Relaxed surfaces of Na3W2O7 (P42/mnm)

Miller indices refer to the conventional cell with roughly a = 5.4 Å, c = 19.4 Å. A slab's termination, or an adsorbate's site, needn't be the most stable one. Unless it was free, the lattice is the bulk crystal's, which may come from another functional.

A (001) slab (12 Na, 28 O and 8 W atoms), relaxed in r2SCAN+rVV10 with the first 20 atoms held:
48
Lattice="5.4527 0 0 0 5.4527 0 0 0 31.983" pbc="T T F"
O 0 0 12.708
O 2.726 0 13.024
O 0 2.726 13.024
W 1.355 1.355 13.11
W 4.098 4.098 13.11
O 2.726 2.726 13.353
O 1.138 1.138 14.899
Na 4.135 1.317 14.86
Na 1.317 4.135 14.86
O 4.314 4.314 14.899
Na 1.409 1.409 17.123
O 3.865 1.588 17.084
O 1.588 3.865 17.084
Na 4.044 4.044 17.123
O 0 0 18.63
W 4.081 1.371 18.873
W 1.371 4.081 18.873
O 2.726 0 18.959
O 0 2.726 18.959
O 2.726 2.726 19.275
O 1.135 1.135 7.409
O 4.317 4.317 7.409
Na 4.166 1.287 7.49
Na 1.287 4.166 7.49
O 2.726 2.726 8.941
W 1.356 1.356 9.193
W 4.096 4.096 9.193
O 2.726 0 9.278
O 0 2.726 9.278
O 0 0 9.598
Na 4.073 1.38 11.166
O 1.586 1.586 11.154
O 3.867 3.867 11.154
Na 1.38 4.073 11.166
O 4.312 1.14 20.829
Na 1.346 1.346 20.817
Na 4.106 4.106 20.817
O 1.14 4.312 20.829
O 2.726 2.726 22.385
O 2.726 0 22.705
O 0 2.726 22.705
W 4.083 1.37 22.79
W 1.37 4.083 22.79
O 0 0 23.042
Na 1.439 1.439 24.493
Na 4.013 4.013 24.493
O 3.862 1.591 24.574
O 1.591 3.862 24.574
